Relaxed structures: AlAs0.5625P0.4375/GaAs on AlAs0.5625P0.4375(001)

Each layer is strained to the substrate's lattice, and an alloy is one quasirandom cell.

A superlattice of the two layers (Al24As39Ga24P9), relaxed in r2SCAN:
96
Lattice="7.8871 0 0 0 7.8871 0 0 0 33.8574" pbc="T T T"
Al 3.981 0 0.692
Al 3.941 3.943 0.652
Al 0.003 3.955 0.668
Al 7.848 7.875 0.707
As 1.979 3.953 2.098
As 5.908 3.952 2.078
As 1.978 7.878 2.096
P 5.908 7.878 2.079
Al 5.913 1.93 3.446
Al 1.973 1.97 3.513
Al 2.013 5.918 3.545
Al 5.877 5.956 3.479
As 3.968 1.966 4.908
As 7.862 1.966 4.908
P 3.97 5.922 4.891
As 7.864 5.921 4.903
Al 7.835 3.947 6.33
Al 3.995 3.994 6.28
Al 3.989 7.837 6.289
Al 7.84 7.884 6.339
As 1.987 3.959 7.688
P 5.898 3.959 7.693
As 1.987 7.871 7.688
P 5.898 7.872 7.694
Al 5.868 1.972 9.01
Al 2.02 1.966 9.092
Al 1.974 5.922 9.136
Al 5.911 5.915 9.055
P 3.97 1.964 10.432
As 7.862 1.964 10.433
P 3.968 5.922 10.431
P 7.861 5.924 10.429
Al 3.958 3.945 11.75
Al 7.874 3.994 11.796
Al 7.835 7.837 11.83
Al 3.994 7.884 11.784
As 1.988 3.962 13.187
As 5.899 3.96 13.213
As 1.987 7.869 13.183
P 5.898 7.868 13.204
Al 5.913 1.926 14.562
Al 1.973 1.969 14.587
Al 2.03 5.919 14.643
Al 5.858 5.958 14.618
As 3.95 1.964 16
As 7.88 1.963 15.998
P 3.95 5.925 16.022
As 7.882 5.923 15.994
Ga 7.878 3.947 17.417
Ga 3.953 3.98 17.391
Ga 0.002 7.883 17.433
Ga 3.942 7.852 17.406
As 1.979 3.951 18.825
As 5.909 3.951 18.841
As 1.979 7.88 18.845
As 5.909 7.88 18.844
Ga 1.982 1.976 20.254
Ga 5.906 1.972 20.259
Ga 1.972 5.911 20.269
Ga 5.915 5.915 20.274
As 0.002 1.973 21.677
As 3.943 1.973 21.694
As 0.001 5.914 21.694
As 3.943 5.914 21.697
Ga 0.001 0.004 23.113
Ga 3.943 0.001 23.118
Ga 0 3.94 23.115
Ga 3.943 3.943 23.12
As 1.971 0.001 24.544
As 5.917 0.001 24.544
As 1.971 3.942 24.544
As 5.917 3.942 24.544
Ga 1.972 1.972 25.971
Ga 5.916 1.973 25.972
Ga 1.971 5.915 25.97
Ga 5.916 5.914 25.971
As 0.001 1.974 27.397
As 3.943 1.974 27.397
As 0.001 5.914 27.397
As 3.943 5.914 27.399
Ga 0 0 28.819
Ga 3.944 0.002 28.821
Ga 0.004 3.944 28.826
Ga 3.94 3.942 28.829
As 1.97 0.002 30.244
As 5.917 0.002 30.246
As 5.917 3.941 30.249
As 1.97 3.942 30.265
Ga 1.965 1.961 31.687
Ga 5.923 1.971 31.678
Ga 1.972 5.927 31.678
Ga 5.915 5.916 31.668
As 3.949 1.961 33.104
As 7.883 1.962 33.127
As 3.949 5.926 33.104
As 7.882 5.926 33.104
